Relaxed point defects in Cu3Al (Fm-3m)

Each is one defect in a periodic cell, named by the atoms that it adds and removes. Nearby atoms may have rearranged, and its site needn't be the most stable one. Unless it was free, the lattice is the bulk crystal's, which may come from another functional.

Sb in place of one Al atom (Al15Cu48Sb), relaxed in r2SCAN:
64
Lattice="-5.7816 5.7816 -5.7816 5.7816 5.7816 -5.7816 5.7816 -5.7816 -5.7816" pbc="T T T"
Al 5.765 5.765 -14.454
Cu 1.447 1.447 -13.005
Cu 4.335 1.447 -13.005
Cu 1.447 4.335 -13.005
Cu 4.335 4.335 -13.005
Cu 2.891 2.891 -11.598
Al 5.798 2.891 -11.58
Al 2.891 5.798 -11.58
Al 8.672 0.017 -11.547
Al 0.017 8.672 -11.547
Cu 1.396 1.396 -10.168
Cu 4.386 1.396 -10.168
Cu 1.396 4.386 -10.168
Cu 4.386 4.386 -10.168
Cu 1.447 -1.442 -10.116
Cu 4.335 -1.442 -10.116
Cu -1.442 1.447 -10.116
Cu 7.223 1.447 -10.116
Cu -1.442 4.335 -10.116
Cu 7.223 4.335 -10.116
Cu 1.447 7.223 -10.116
Cu 4.335 7.223 -10.116
Cu 2.891 -0.034 -8.672
Al 5.798 -0.017 -8.672
Cu 8.672 0 -8.672
Cu -0.034 2.891 -8.672
Sb 2.891 2.891 -8.672
Cu 5.816 2.891 -8.672
Al -0.017 5.798 -8.672
Cu 2.891 5.816 -8.672
Cu 0 8.672 -8.672
Cu 1.447 -1.442 -7.228
Cu 4.335 -1.442 -7.228
Cu -1.442 1.447 -7.228
Cu 1.396 1.396 -7.177
Cu 4.386 1.396 -7.177
Cu 7.223 1.447 -7.228
Cu -1.442 4.335 -7.228
Cu 7.223 4.335 -7.228
Cu 1.396 4.386 -7.177
Cu 4.386 4.386 -7.177
Cu 1.447 7.223 -7.228
Cu 4.335 7.223 -7.228
Cu 2.891 -2.891 -5.782
Al 5.765 -2.891 -5.798
Cu 0 0 -5.782
Al 2.891 -0.017 -5.765
Cu 5.782 0 -5.782
Cu -2.891 2.891 -5.782
Al -0.017 2.891 -5.765
Al -2.891 5.765 -5.798
Cu 0 5.782 -5.782
Cu 2.891 2.891 -5.747
Cu 1.447 1.447 -4.34
Cu 4.335 1.447 -4.34
Cu 1.447 4.335 -4.34
Cu 4.335 4.335 -4.34
Al 2.891 -2.891 -2.891
Al 0.017 0.017 -2.891
Cu 2.891 0 -2.891
Al -2.891 2.891 -2.891
Cu 0 2.891 -2.891
Al 2.891 2.891 -2.891
Cu 0 0 0

One Cu vacancy (Al16Cu47), relaxed in r2SCAN:
63
Lattice="-5.7816 5.7816 -5.7816 5.7816 5.7816 -5.7816 5.7816 -5.7816 -5.7816" pbc="T T T"
Cu 4.426 4.426 -15.791
Al 2.938 2.938 -14.423
Cu 4.48 4.48 -13.152
Cu 7.119 4.426 -13.098
Cu 4.426 7.119 -13.098
Cu 2.911 2.911 -11.584
Al 5.751 2.938 -11.61
Cu 8.564 2.935 -11.608
Al 2.938 5.751 -11.61
Cu 2.935 8.564 -11.608
Cu 5.737 5.737 -11.455
Al 2.589 0.302 -11.261
Al 0.302 2.589 -11.261
Cu 4.467 1.445 -10.118
Cu 7.227 1.445 -10.118
Cu 9.987 1.445 -10.118
Cu 1.445 4.467 -10.118
Cu 1.445 7.227 -10.118
Cu 1.445 9.987 -10.118
Cu 4.247 4.247 -10.009
Al 0.302 0.302 -8.974
Al 2.589 2.589 -8.974
Cu 2.911 -0.02 -8.652
Cu -0.02 2.911 -8.652
Al 2.938 -2.86 -8.625
Al 5.751 -0.047 -8.625
Cu 8.564 -0.044 -8.628
Al -2.86 2.938 -8.625
Cu 5.89 2.935 -8.628
Al 5.735 5.735 -8.642
Al -0.047 5.751 -8.625
Cu 2.935 5.89 -8.628
Cu -0.044 8.564 -8.628
Cu 4.192 4.192 -7.371
Cu 4.247 1.554 -7.316
Cu 1.554 4.247 -7.316
Cu 7.227 1.445 -7.227
Cu 1.445 7.227 -7.227
Cu 4.426 -4.228 -7.138
Cu 4.48 -1.589 -7.083
Cu 7.119 -1.535 -7.138
Cu 1.445 1.445 -7.096
Cu -4.228 4.426 -7.138
Cu -1.589 4.48 -7.083
Cu -1.535 7.119 -7.138
Al 2.938 -0.047 -5.812
Cu 5.737 0.109 -5.826
Al -0.047 2.938 -5.812
Al 5.735 2.921 -5.829
Cu 0.109 5.737 -5.826
Al 2.921 5.735 -5.829
Cu 5.761 5.761 -5.802
Cu 2.935 2.935 -5.673
Cu 4.426 -1.535 -4.445
Cu -1.535 4.426 -4.445
Cu 1.445 -1.445 -4.336
Cu -1.445 1.445 -4.336
Cu 1.445 1.445 -4.336
Cu 4.336 1.445 -4.336
Cu 1.445 4.336 -4.336
Cu 2.935 -0.044 -2.999
Cu -0.044 2.935 -2.999
Cu 1.445 1.445 -1.576

One Al vacancy (Al15Cu48), relaxed in r2SCAN:
63
Lattice="-5.7816 5.7816 -5.7816 5.7816 5.7816 -5.7816 5.7816 -5.7816 -5.7816" pbc="T T T"
Cu 4.371 4.371 -15.866
Cu 7.192 1.478 -12.973
Cu 7.192 4.303 -12.973
Cu 4.371 4.371 -13.042
Cu 1.478 7.192 -12.973
Cu 4.303 7.192 -12.973
Cu 2.891 2.891 -11.679
Al 2.891 0.064 -11.499
Al 0.064 2.891 -11.499
Al 5.717 2.891 -11.499
Al 2.891 5.717 -11.499
Cu 7.26 1.41 -10.153
Cu 10.085 1.41 -10.153
Cu 1.41 7.26 -10.153
Cu 1.41 10.085 -10.153
Cu 7.192 -1.41 -10.085
Cu -1.41 7.192 -10.085
Cu 1.572 1.572 -9.992
Cu 4.21 1.572 -9.992
Cu 1.572 4.21 -9.992
Cu 4.21 4.21 -9.992
Cu 2.891 -0.115 -8.672
Cu 8.672 0 -8.672
Al 0.064 0.064 -8.672
Al 5.717 0.064 -8.672
Cu -0.115 2.891 -8.672
Cu 5.897 2.891 -8.672
Al 0.064 5.717 -8.672
Al 5.717 5.717 -8.672
Cu 2.891 5.897 -8.672
Cu 0 8.672 -8.672
Cu 1.572 1.572 -7.353
Cu 4.21 1.572 -7.353
Cu 1.572 4.21 -7.353
Cu 4.21 4.21 -7.353
Cu 7.192 -1.41 -7.26
Cu -1.41 7.192 -7.26
Cu 4.371 -4.303 -7.192
Cu 4.371 -1.478 -7.192
Cu -4.303 4.371 -7.192
Cu -1.478 4.371 -7.192
Cu 2.891 -2.891 -5.782
Cu 0 0 -5.782
Cu 5.782 0 -5.782
Al 2.891 0.064 -5.846
Cu -2.891 2.891 -5.782
Al 0.064 2.891 -5.846
Al 5.717 2.891 -5.846
Al 2.891 5.717 -5.846
Cu 0 5.782 -5.782
Cu 2.891 2.891 -5.666
Cu 1.478 -1.41 -4.371
Cu 4.303 -1.41 -4.371
Cu -1.41 1.478 -4.371
Cu -1.41 4.303 -4.371
Cu 1.41 1.41 -4.303
Al 2.891 -2.891 -2.891
Cu 2.891 0 -2.891
Al -2.891 2.891 -2.891
Cu 0 2.891 -2.891
Al 2.891 2.891 -2.891
Cu 1.41 1.41 -1.478
Cu 0 0 0
